Relaxed structures from a DFT study of interstitial O at the coincidence interface of B20 CoSi(001) with O-terminated α-quartz SiO2(0001)

They can include metastable forms and reference structures, such as a clean host or a free molecule. Learned potentials proposed many of the starting structures, and made any amorphous part.

A periodic cell (Co81O85Si116, net moment 24.2 μB), relaxed in r2SCAN with the first 53 atoms held:
282
Lattice="8.7644 0 0 -4.3822 17.5288 0 0.4487 0.4788 22.386" pbc="T T T"
Si 4.961 2.106 0.055
Si 5.24 7.024 0.192
Co 1.742 8.999 0.379
Si 0.798 11.449 0.407
Si 0.875 2.585 0.453
Si -3.545 15.672 0.505
Si 0.904 15.664 0.513
Co 1.72 0.313 0.612
Co 6.08 4.742 0.554
Co 1.71 4.808 0.555
Si 0.775 6.864 0.585
Co 6.117 9.206 0.722
Co 1.696 13.531 0.729
Co 6.09 0.322 0.773
Co -2.66 13.545 0.801
Si -0.496 4.602 1.247
Si 8.269 0.207 1.279
Si -0.508 8.976 1.32
Si 3.877 13.313 1.329
Si 3.868 0.141 1.441
Co 3.057 2.437 1.383
Si 3.843 4.599 1.356
Co -1.408 6.84 1.446
Co 3.075 6.915 1.446
Si 3.875 9.056 1.356
Co -1.292 11.284 1.366
Si -0.504 13.457 1.439
Co 7.423 2.461 1.516
Co 2.893 11.208 1.535
Co -1.381 15.606 1.588
Co 3.031 15.618 1.562
Si 5.923 9.866 20.24
Si 1.779 1.91 20.289
Si 1.935 6.838 20.293
Si 1.665 12.05 20.29
Si -2.712 14.77 20.303
Si 1.408 17.558 20.334
Si 5.902 5.007 20.362
O 5.599 11.293 20.96
O 2.257 5.487 21.055
O 2.32 0.68 21.152
O 5.605 1.396 21.216
O 0.958 2.953 21.24
O -2.026 13.551 21.185
O 5.63 6.295 21.336
O 5.339 15.816 21.296
O 1.158 16.252 21.252
O 1.503 8 21.426
O 6.083 8.739 21.401
O 1.635 10.843 21.438
O 1.351 13.187 21.415
O 6.093 3.86 21.544
Si -2.283 12.115 22.076
Co 0.816 1.563 2.698
Co 5.185 1.574 2.745
Si 1.703 3.798 2.696
Si 6.038 3.768 2.686
Co 0.814 5.923 2.73
Co 5.175 5.908 2.717
Si 6.033 8.144 2.749
Si 1.69 8.165 2.711
Co 0.774 10.268 2.669
Co 5.182 10.325 2.792
Si -2.735 12.503 2.773
Si 1.659 12.552 2.796
Co 0.793 14.708 2.849
Co 5.149 14.692 2.796
Si -2.721 16.943 2.776
Si 1.691 16.932 2.809
Si -1.329 5.953 3.537
Si -1.362 10.335 3.539
Si 3.044 1.588 3.554
Si 7.438 1.577 3.569
Co -0.424 3.704 3.648
Co 3.938 3.709 3.628
Si 3.047 5.965 3.556
Co -0.428 8.097 3.642
Co 3.935 8.092 3.648
Si 3.041 10.331 3.584
Si -1.359 14.721 3.638
Si 3.04 14.727 3.627
Co -0.447 12.454 3.67
Co 3.915 12.467 3.709
Co -0.43 16.869 3.711
Co 3.95 16.881 3.683
Co 1.734 0.285 4.925
Co 6.124 0.29 4.942
Co 1.751 4.624 4.89
Co 6.141 4.613 4.861
Co 1.732 9.035 4.896
Co 6.102 9.003 4.91
Co -2.664 13.396 4.936
Si 0.881 2.405 4.963
Si 5.24 2.401 4.957
Si 0.87 6.756 4.961
Si 5.248 6.753 4.951
Si 0.843 11.146 4.986
Si 5.251 11.15 4.994
Co 1.733 13.382 4.954
Si -3.546 15.542 5.01
Si 0.853 15.548 5.059
Si 8.231 0.196 5.84
Co 3.012 2.414 5.843
Co 7.37 2.463 5.843
Si -0.49 4.591 5.772
Si 3.879 4.573 5.774
Co -1.373 6.798 5.791
Co 3.006 6.811 5.817
Si 3.868 8.94 5.792
Si -0.531 8.962 5.772
Co -1.377 11.194 5.848
Si -0.501 13.342 5.806
Si 3.862 13.354 5.831
Co -1.399 15.618 5.834
Si 3.85 0.195 5.851
Co 2.953 11.217 5.873
Co 2.977 15.602 5.863
Co 0.771 1.535 7.079
Co 5.212 1.499 7.069
Co 0.848 5.876 7.109
Co 5.232 5.874 7.079
Si 6.072 8.113 7.132
Co 0.838 10.215 7.091
Co 5.149 10.261 7.116
Si 1.715 3.729 7.151
Si 6.077 3.721 7.21
Si 1.719 8.094 7.181
Si -2.725 12.505 7.184
Co 0.823 14.663 7.187
Co 5.153 14.684 7.15
Si -2.729 16.905 7.207
Si 1.671 16.94 7.327
Si 1.662 12.469 7.394
Si -1.384 14.623 7.808
Si 2.981 14.681 7.949
Si 3.157 1.554 8.046
Co -0.397 3.696 7.993
Co 3.949 3.714 7.974
Si 3.092 5.918 7.963
Si -1.281 5.977 7.957
Co -0.423 8.079 7.963
Si 3.012 10.276 7.983
Si -1.24 10.376 8.034
Co 3.923 12.443 8.006
Co -0.532 12.54 8.025
Si 7.389 1.545 8.067
Co 3.929 8.042 8.078
Co 3.885 16.899 8.057
Co -0.486 16.799 8.224
Co 1.683 0.337 9.214
Co 6.153 9.033 9.19
Co 1.784 4.621 9.298
Co 6.312 4.641 9.291
Co -2.721 13.376 9.331
Si 5.328 6.739 9.359
Co 1.775 8.913 9.399
Si 0.888 2.421 9.543
Si 0.883 6.784 9.468
Co 0.696 11.123 9.519
Si 5.246 11.104 9.469
Co 1.742 16.021 9.464
Co 5.455 0.93 9.623
Co 1.972 13.393 9.582
Si -2.538 15.69 9.634
Co -0.253 14.513 9.759
Co 4.089 15.091 9.827
Si -0.489 9.076 10.034
Co 2.989 11.068 10.042
Co 3.079 2.423 10.08
Co 7.498 2.51 10.074
Si 4.089 4.568 10.055
Co -1.278 6.954 10.138
Si -0.352 4.688 10.201
Si 4.046 9.021 10.179
Si 3.274 17.591 10.204
Co 3.061 6.635 10.263
Si -1.039 12.345 10.382
Si -0.858 17.655 10.47
Si 4.093 12.935 10.594
O 5.376 4.116 11.093
Si 5.457 2.418 11.35
Si 1.648 14.787 11.311
Si 1.974 5.078 11.478
Si 1.66 10.035 11.487
O 4.059 8.033 11.592
O 3.866 17.651 11.771
O 0.273 4.939 11.941
O 7.151 6.762 11.994
O -1.326 12.06 11.984
O -1.164 17.046 11.986
O 0.161 14.856 12.061
O 6.915 2.313 12.23
O 4.421 12.937 12.214
O 0.192 9.977 12.274
O 4.302 2.296 12.514
O 2.597 14.795 12.64
O 2.595 4.345 12.782
O 2.514 9.648 12.846
Si 7.894 1.188 12.948
Si -0.669 5.965 12.961
Si -0.543 15.972 13.026
Si 3.638 8.527 13.107
Si -0.588 11.14 13.096
Si 3.65 13.787 13.344
Si 3.658 3.377 13.532
O 0.405 1.976 13.574
O 0.459 6.849 13.705
O 4.88 9.193 13.85
O 0.427 12.073 13.924
O 7.356 5.006 14.028
O 3.032 7.316 13.987
O -1.577 15.171 13.951
O 0.473 16.768 13.976
O -1.569 10.368 14.086
O 7.21 0.363 14.154
O 4.765 4.322 14.199
O 4.661 14.713 14.158
O 2.939 12.752 14.343
O 2.859 2.462 14.575
Si 1.643 7.024 14.785
Si 1.337 2.043 14.911
Si 6.04 9.598 14.879
Si -2.713 14.616 14.945
Si 6.145 4.566 14.999
Si 1.577 12.271 15.04
Si 1.641 17.193 14.993
O -2.426 13.097 15.442
O 1.333 0.568 15.544
O 1.81 5.656 15.613
O 6.594 8.253 15.586
O 6.544 3.182 15.721
O 1.285 8.27 15.749
O 1.894 10.869 15.762
O 2.129 15.862 15.784
O 0.868 3.17 15.971
O 5.498 10.625 16.004
O 5.488 0.764 16.051
O 5.877 5.737 16.076
O 1.09 13.41 16.081
O -2.865 15.532 16.251
Si 1.476 9.594 16.648
Si 5.869 12.075 16.618
Si 1.357 4.536 16.693
Si 6.096 7.199 16.712
Si 5.976 2.115 16.804
Si 1.532 14.777 16.839
Si -3.013 17.049 16.766
O 4.685 7.709 17.311
O 4.522 12.605 17.327
O 0.083 9.951 17.383
O 0.043 5.035 17.478
O 0.211 15.391 17.528
O 4.715 2.759 17.56
O 4.373 17.162 17.598
O -1.692 17.317 17.648
O 2.63 4.361 17.673
O 2.632 9.337 17.737
O -1.679 11.92 17.685
O 7.182 1.782 17.818
O 7.213 7.109 17.878
O 2.67 14.407 17.931
Si 3.805 8.479 18.422
Si -0.631 10.94 18.436
Si 3.761 3.603 18.547
Si 3.781 13.394 18.524
Si -0.663 16.382 18.471
Si 8.169 0.767 18.601
Si -0.561 6.035 18.583
O 0.691 1.56 19.134
O 0.344 17.453 19.138
O 4.737 9.526 19.228
O 0.468 11.833 19.224
O 4.724 4.669 19.334
O 0.648 6.803 19.296
O 4.908 14.19 19.338
O 3.192 7.412 19.448
O -1.428 10.005 19.486
O 3.033 12.314 19.491
O -1.507 15.437 19.472
O 3.052 2.639 19.598
O 7.316 5.171 19.629
O 2.92 17.572 19.755

A periodic cell (Co81O85Si116, net moment 21.4 μB), relaxed in r2SCAN with the first 53 atoms held:
282
Lattice="8.7644 0 0 -4.3822 17.5288 0 0.4487 0.4788 22.386" pbc="T T T"
Si 4.961 2.106 0.055
Si 5.24 7.024 0.192
Co 1.742 8.999 0.379
Si 0.798 11.449 0.407
Si 0.875 2.585 0.453
Si -3.545 15.672 0.505
Si 0.904 15.664 0.513
Co 1.72 0.313 0.612
Co 6.08 4.742 0.554
Co 1.71 4.808 0.555
Si 0.775 6.864 0.585
Co 6.117 9.206 0.722
Co 1.696 13.531 0.729
Co 6.09 0.322 0.773
Co -2.66 13.545 0.801
Si -0.496 4.602 1.247
Si 8.269 0.207 1.279
Si -0.508 8.976 1.32
Si 3.877 13.313 1.329
Si 3.868 0.141 1.441
Co 3.057 2.437 1.383
Si 3.843 4.599 1.356
Co -1.408 6.84 1.446
Co 3.075 6.915 1.446
Si 3.875 9.056 1.356
Co -1.292 11.284 1.366
Si -0.504 13.457 1.439
Co 7.423 2.461 1.516
Co 2.893 11.208 1.535
Co -1.381 15.606 1.588
Co 3.031 15.618 1.562
Si 5.923 9.866 20.24
Si 1.779 1.91 20.289
Si 1.935 6.838 20.293
Si 1.665 12.05 20.29
Si -2.712 14.77 20.303
Si 1.408 17.558 20.334
Si 5.902 5.007 20.362
O 5.599 11.293 20.96
O 2.257 5.487 21.055
O 2.32 0.68 21.152
O 5.605 1.396 21.216
O 0.958 2.953 21.24
O -2.026 13.551 21.185
O 5.63 6.295 21.336
O 5.339 15.816 21.296
O 1.158 16.252 21.252
O 1.503 8 21.426
O 6.083 8.739 21.401
O 1.635 10.843 21.438
O 1.351 13.187 21.415
O 6.093 3.86 21.544
Si -2.283 12.115 22.076
Co 0.813 1.577 2.694
Co 5.18 1.586 2.743
Si 1.7 3.808 2.694
Si 6.034 3.782 2.686
Co 0.802 5.933 2.736
Co 5.166 5.922 2.72
Si 1.686 8.176 2.713
Co 0.769 10.276 2.672
Si 6.026 8.154 2.752
Co 5.174 10.332 2.797
Si -2.738 12.511 2.773
Si 1.658 12.561 2.796
Co 0.791 14.718 2.845
Co 5.147 14.703 2.792
Si 1.69 16.943 2.807
Si -2.721 16.955 2.774
Si -1.343 5.974 3.543
Si -1.367 10.352 3.544
Si 3.038 1.606 3.557
Si 7.431 1.597 3.571
Co -0.428 3.728 3.643
Co 3.927 3.728 3.624
Si 3.04 5.983 3.56
Co -0.44 8.117 3.645
Si 3.032 10.347 3.591
Si -1.358 14.737 3.636
Si 3.038 14.743 3.625
Co 3.925 8.112 3.655
Co -0.451 12.47 3.667
Co 3.91 12.481 3.708
Co -0.433 16.888 3.705
Co 3.941 16.903 3.671
Co 1.725 0.303 4.915
Co 6.109 0.306 4.939
Co 6.118 4.648 4.861
Co 1.732 4.655 4.888
Co 6.089 9.027 4.916
Co 1.713 9.064 4.907
Co -2.669 13.421 4.928
Si 0.869 2.425 4.966
Si 5.227 2.428 4.954
Si 0.853 6.788 4.963
Si 5.231 6.782 4.961
Si 0.833 11.173 4.992
Si 5.244 11.175 4.999
Co 1.728 13.405 4.951
Si -3.541 15.577 4.994
Si 0.85 15.572 5.051
Si 3.836 0.236 5.839
Si 8.242 0.242 5.816
Co 3.004 2.457 5.843
Co 7.349 2.493 5.798
Si -0.516 4.63 5.762
Si 3.86 4.604 5.771
Co -1.392 6.848 5.805
Co 2.979 6.852 5.832
Si -0.545 9 5.788
Si 3.847 8.975 5.802
Si -0.503 13.373 5.796
Si 3.859 13.392 5.817
Co 2.981 15.649 5.841
Co -1.402 15.655 5.825
Co -1.386 11.22 5.853
Co 2.942 11.253 5.883
Co 5.192 1.53 7.079
Co 0.774 1.568 7.1
Co 0.813 5.927 7.112
Co 5.171 5.918 7.094
Co 0.823 10.267 7.107
Co 5.129 10.302 7.119
Co 5.157 14.732 7.132
Si 1.677 3.763 7.15
Si 6.072 3.758 7.213
Si 1.68 8.148 7.204
Si 6.043 8.161 7.154
Si -2.731 12.543 7.169
Co 0.827 14.704 7.189
Si -2.726 16.96 7.217
Si 1.654 16.968 7.303
Si 1.65 12.509 7.401
Si -1.385 14.665 7.787
Si 3.015 14.782 7.92
Si 3.132 1.605 8.046
Si 7.385 1.568 7.953
Co 3.922 3.74 7.979
Co -0.44 3.811 7.967
Si 3.02 5.971 7.969
Si 7.442 6.027 7.964
Co -0.457 8.143 8.002
Si 2.989 10.328 8.006
Co 3.927 12.497 8.002
Co -0.562 12.585 7.993
Co 3.873 8.105 8.107
Si -1.227 10.421 8.085
Co 3.886 16.976 8.063
Co -0.521 16.834 8.23
Co 6.126 9.1 9.223
Co 1.688 0.445 9.265
Co 1.687 4.654 9.305
Co 6.144 4.743 9.254
Co -2.724 13.458 9.312
Si 5.283 6.841 9.368
Si 5.222 11.154 9.443
Co 1.749 16.07 9.446
Si 0.676 2.446 9.525
Si 0.799 6.843 9.489
Co 1.726 8.982 9.453
Co 0.632 11.245 9.537
Co 2.055 13.534 9.484
Co 5.447 0.897 9.612
Si -2.469 15.765 9.624
Co -0.228 14.522 9.735
Co 7.144 2.69 9.843
Co 4.134 15.222 9.823
Si 4.014 4.743 9.951
Co 3.011 11.177 10.039
Co -1.356 7 10.148
Co 3.015 2.513 10.215
Si -0.525 4.75 10.199
Si -0.556 9.12 10.18
Si 3.991 9.07 10.217
Si 3.261 17.736 10.182
Co 2.948 6.705 10.269
Si -1.131 12.392 10.374
Si 4.143 13.052 10.543
Si -0.827 17.667 10.507
O 1.581 11.497 11.323
Si 1.659 14.839 11.285
Si 5.682 2.184 11.411
Si 1.849 5.126 11.455
Si 1.504 9.879 11.52
O 4.018 8.082 11.639
O 3.797 17.717 11.762
O 0.151 4.963 11.917
O 4.243 2.843 11.985
O 7.046 6.796 12.019
O -1.356 12.029 11.969
O -1.121 17.058 12.031
O -0.119 9.709 12.076
O 0.18 14.835 12.063
O 4.374 12.931 12.174
O 2.633 14.852 12.595
O 6.438 1.852 12.835
O 2.45 4.499 12.833
O 2.254 9.467 12.903
Si -0.782 5.963 12.962
Si -0.739 10.965 13.011
Si -0.529 15.939 13.046
Si 7.799 0.987 13.122
Si 3.485 8.458 13.15
Si 3.585 13.754 13.312
Si 3.576 3.467 13.352
O 0.261 1.918 13.636
O 0.338 6.809 13.758
O -1.833 10.226 13.887
O -1.611 15.139 13.925
O 7.246 4.942 13.972
O 2.938 7.175 13.957
O 4.584 9.193 14.033
O 0.306 11.697 13.984
O 0.511 16.695 14.008
O 2.848 2.287 14.16
O 4.685 4.239 14.192
O 2.746 12.724 14.21
O 4.618 14.577 14.202
O 3.048 17.478 14.299
Si 1.391 1.958 14.803
Si 1.558 6.968 14.795
Si 5.902 9.525 14.881
Si -2.726 14.555 14.937
Si 6.076 4.486 14.978
Si 1.488 12.128 15.001
Si 1.701 17.008 15.053
O -2.397 13.048 15.445
O 1.46 0.501 15.474
O 6.507 8.164 15.512
O 6.512 3.116 15.696
O 1.731 5.637 15.661
O 1.257 8.248 15.73
O 1.99 10.808 15.774
O 2.074 15.646 15.825
O 1.081 3.089 15.912
O 5.59 0.65 16.059
O 5.808 5.654 16.058
O 5.561 10.572 16.058
O 0.973 13.247 16.065
O -2.877 15.486 16.234
Si 1.503 9.548 16.648
Si 5.904 12.043 16.636
Si 1.41 4.456 16.708
Si 6.103 7.111 16.678
Si -2.981 17.015 16.726
Si 5.997 2.038 16.793
Si 1.448 14.585 16.866
O 4.554 12.564 17.346
O 4.751 7.637 17.383
O 0.118 9.945 17.383
O 4.398 17.181 17.545
O 4.72 2.653 17.555
O 2.718 4.345 17.641
O 0.094 4.834 17.561
O 0.167 15.267 17.562
O -1.665 17.265 17.62
O 7.32 6.997 17.734
O 2.655 9.245 17.723
O -1.648 11.918 17.703
O 7.217 1.788 17.81
O 2.598 14.237 17.948
Si 3.839 8.437 18.442
Si -0.609 10.923 18.44
Si 3.803 3.552 18.535
Si 3.793 13.329 18.547
Si -0.651 16.338 18.468
Si 8.188 0.753 18.586
Si -0.512 5.952 18.557
O 0.706 1.542 19.129
O 0.366 17.412 19.116
O 0.685 6.77 19.246
O 4.745 9.527 19.221
O 0.485 11.832 19.215
O 4.764 4.625 19.307
O 4.896 14.191 19.335
O 3.224 7.401 19.492
O -1.42 9.994 19.486
O 3.072 12.252 19.537
O -1.508 15.442 19.494
O 3.056 2.632 19.596
O 7.32 5.196 19.641
O 2.921 17.568 19.736

A periodic cell (Co81O85Si116, net moment 19.3 μB), relaxed in r2SCAN with the first 53 atoms held:
282
Lattice="8.7644 0 0 -4.3822 17.5288 0 0.4487 0.4788 22.386" pbc="T T T"
Si 4.961 2.106 0.055
Si 5.24 7.024 0.192
Co 1.742 8.999 0.379
Si 0.798 11.449 0.407
Si 0.875 2.585 0.453
Si -3.545 15.672 0.505
Si 0.904 15.664 0.513
Co 1.72 0.313 0.612
Co 6.08 4.742 0.554
Co 1.71 4.808 0.555
Si 0.775 6.864 0.585
Co 6.117 9.206 0.722
Co 1.696 13.531 0.729
Co 6.09 0.322 0.773
Co -2.66 13.545 0.801
Si -0.496 4.602 1.247
Si 8.269 0.207 1.279
Si -0.508 8.976 1.32
Si 3.877 13.313 1.329
Si 3.868 0.141 1.441
Co 3.057 2.437 1.383
Si 3.843 4.599 1.356
Co -1.408 6.84 1.446
Co 3.075 6.915 1.446
Si 3.875 9.056 1.356
Co -1.292 11.284 1.366
Si -0.504 13.457 1.439
Co 7.423 2.461 1.516
Co 2.893 11.208 1.535
Co -1.381 15.606 1.588
Co 3.031 15.618 1.562
Si 5.923 9.866 20.24
Si 1.779 1.91 20.289
Si 1.935 6.838 20.293
Si 1.665 12.05 20.29
Si -2.712 14.77 20.303
Si 1.408 17.558 20.334
Si 5.902 5.007 20.362
O 5.599 11.293 20.96
O 2.257 5.487 21.055
O 2.32 0.68 21.152
O 5.605 1.396 21.216
O 0.958 2.953 21.24
O -2.026 13.551 21.185
O 5.63 6.295 21.336
O 5.339 15.816 21.296
O 1.158 16.252 21.252
O 1.503 8 21.426
O 6.083 8.739 21.401
O 1.635 10.843 21.438
O 1.351 13.187 21.415
O 6.093 3.86 21.544
Si -2.283 12.115 22.076
Co 0.819 1.558 2.695
Si 1.704 3.797 2.689
Si 6.031 3.766 2.677
Co 0.806 5.922 2.725
Co 5.17 5.91 2.713
Si 6.025 8.146 2.745
Si 1.684 8.171 2.708
Co 0.769 10.279 2.668
Co 5.187 1.566 2.752
Co 5.169 10.327 2.794
Si -2.736 12.506 2.777
Si 1.657 12.557 2.802
Co 0.79 14.707 2.847
Co 5.151 14.695 2.804
Si -2.717 16.941 2.782
Si 1.688 16.925 2.803
Si -1.34 5.952 3.528
Si 3.042 5.966 3.549
Si -1.372 10.342 3.54
Si 3.044 1.584 3.557
Si 7.443 1.578 3.563
Co -0.419 3.703 3.636
Co 3.935 3.705 3.617
Co -0.45 8.101 3.622
Co 3.929 8.101 3.646
Si 3.028 10.341 3.597
Si -1.358 14.722 3.648
Si 3.038 14.721 3.628
Co -0.453 12.459 3.682
Co 3.914 12.479 3.704
Co -0.426 16.869 3.714
Co 3.944 16.872 3.695
Co 6.129 4.611 4.848
Co 1.738 0.277 4.929
Co 6.149 0.272 4.935
Co 1.738 4.63 4.878
Si 0.855 6.767 4.938
Si 5.228 6.751 4.938
Co 1.707 9.022 4.885
Co 6.071 9.014 4.903
Si 0.884 2.397 4.96
Si 5.239 2.395 4.953
Si 0.837 11.151 4.988
Si 5.224 11.159 5.009
Co -2.678 13.401 4.952
Co 1.731 13.399 4.968
Si -3.531 15.546 5.026
Si 0.855 15.547 5.05
Si -0.506 4.593 5.744
Si 8.269 0.191 5.841
Co 3.023 2.414 5.84
Co 7.374 2.45 5.804
Si 3.865 4.568 5.751
Co -1.396 6.799 5.773
Co 2.988 6.814 5.805
Si -0.557 8.964 5.751
Si 3.844 8.967 5.788
Co -1.411 11.201 5.843
Si -0.528 13.345 5.831
Si 3.857 0.199 5.854
Co 2.953 11.222 5.864
Si 3.861 13.343 5.861
Co -1.397 15.611 5.859
Co 2.993 15.627 5.876
Co 0.781 1.526 7.098
Co 5.25 1.491 7.073
Si 1.692 3.724 7.127
Co 0.819 5.881 7.081
Co 5.179 5.867 7.066
Si 1.666 8.104 7.147
Si 6.025 8.109 7.095
Co 0.779 10.217 7.066
Si 6.087 3.714 7.195
Co 5.148 10.287 7.157
Co 0.818 14.665 7.158
Co 5.152 14.704 7.178
Si -2.691 16.931 7.233
Si -2.731 12.533 7.25
Si 1.644 12.467 7.374
Si 1.713 16.927 7.35
Co -0.427 3.749 7.944
Si 3.024 5.917 7.936
Si 7.44 5.953 7.929
Co -0.476 8.042 7.93
Si 2.943 10.266 7.938
Si -1.318 14.702 7.902
Si 2.938 14.665 7.943
Si 7.421 1.509 7.976
Si 3.193 1.572 8.05
Co 3.938 3.702 7.953
Co 3.866 8.044 8.034
Si -1.29 10.373 8.038
Co -0.553 12.517 8.024
Co 3.885 12.505 8.083
Co -0.441 16.877 8.144
Co 3.95 16.874 8.162
Co 1.715 0.452 9.244
Co 6.15 4.683 9.236
Co 6.112 8.959 9.164
Co 1.695 4.597 9.283
Si 5.283 6.771 9.33
Si 0.799 6.763 9.436
Co 1.71 8.879 9.389
Co 0.647 11.069 9.443
Co -2.589 13.593 9.352
Si 0.687 2.417 9.539
Si 5.068 10.877 9.454
Co 1.836 16.004 9.468
Co 5.39 0.873 9.643
Co 1.697 13.337 9.659
Si -2.808 15.807 9.683
Co 7.151 2.636 9.847
Si 4.022 4.689 9.927
Co 3.959 14.745 9.858
Co -0.354 15.075 9.941
Si -0.535 9.027 9.995
Co 2.874 11.039 10
Co -1.346 6.929 10.133
Co 3.042 2.48 10.211
Si -0.516 4.689 10.192
Co 2.953 6.646 10.222
Si 3.917 8.93 10.176
Si 3.215 17.701 10.207
Si -0.532 12.795 10.398
O 5.7 12.033 10.503
Si -0.885 17.558 10.543
Si 4.108 12.73 10.78
Si 5.697 2.149 11.435
Si 1.884 5.085 11.428
Si 1.664 14.892 11.357
Si 1.587 9.982 11.453
O 4.014 7.999 11.609
O 3.809 17.695 11.768
O 0.206 4.928 11.91
O 4.278 2.839 12.006
O 7.111 6.761 12.004
O -0.948 12.399 11.953
O 0.197 15.072 12.15
O 0.128 10.05 12.24
O -1.195 17.212 12.157
O 4.178 12.716 12.415
O 2.607 14.821 12.688
O 6.504 1.874 12.846
O 2.533 4.567 12.829
O 2.443 9.623 12.818
Si -0.681 5.971 12.949
Si 7.869 1.008 13.121
Si 3.608 8.552 13.107
Si -0.534 11.288 13.056
Si -0.485 16.153 13.163
Si 3.654 3.53 13.359
Si 3.625 13.819 13.443
O 0.347 1.951 13.586
O 0.467 6.847 13.675
O 4.846 9.268 13.81
O -1.681 10.58 13.928
O 7.378 4.984 14.01
O 3.036 7.36 14.029
O 0.521 12.035 14.017
O 4.828 14.72 13.979
O 0.605 16.954 14.02
O 4.793 4.316 14.146
O 2.916 2.393 14.213
O -1.435 15.329 14.161
O 3.155 17.54 14.349
O 2.928 13.003 14.635
Si 1.438 2.046 14.793
Si 1.625 7.067 14.78
Si 6.03 9.725 14.795
Si 6.149 4.603 14.979
Si -2.676 14.695 14.967
Si 1.787 17.121 15.103
Si 1.599 12.285 15.181
O 1.524 0.606 15.493
O 6.605 8.386 15.524
O -2.389 13.193 15.502
O 1.805 5.735 15.654
O 1.225 8.326 15.708
O 6.543 3.266 15.782
O 2.022 10.869 15.816
O 2.056 15.709 15.833
O 1.068 3.198 15.866
O 5.857 5.851 15.955
O 5.499 10.719 15.952
O 5.72 0.753 16.134
O 0.976 13.293 16.286
O -3.034 15.591 16.25
Si 6.139 7.287 16.634
Si 5.864 12.14 16.629
Si 1.4 4.556 16.68
Si 1.486 9.604 16.656
Si -3.048 17.124 16.733
Si 6.007 2.175 16.852
Si 1.45 14.701 16.943
O 4.753 7.758 17.321
O 4.5 12.644 17.328
O 0.089 10.02 17.354
O 4.651 2.734 17.51
O 0.055 4.958 17.475
O 4.288 17.361 17.454
O 0.145 15.399 17.563
O 2.651 4.408 17.687
O 7.301 7.11 17.749
O -1.714 11.943 17.721
O -1.765 17.311 17.693
O 2.603 9.261 17.758
O 7.156 1.974 17.964
O 2.607 14.396 18.036
Si 3.821 8.462 18.434
Si -0.642 10.964 18.436
Si 3.758 3.6 18.542
Si -0.542 6.024 18.534
Si -0.702 16.408 18.502
Si 8.137 0.853 18.598
Si 3.766 13.393 18.552
O 0.696 1.557 19.142
O 4.717 9.535 19.247
O 0.456 11.846 19.238
O 0.32 17.473 19.151
O 4.742 4.639 19.326
O 0.668 6.784 19.265
O 4.903 14.198 19.342
O 3.219 7.384 19.459
O -1.433 9.998 19.468
O 3.048 12.282 19.506
O -1.502 15.447 19.512
O 3.046 2.639 19.59
O 7.294 5.221 19.595
O 2.906 17.571 19.712
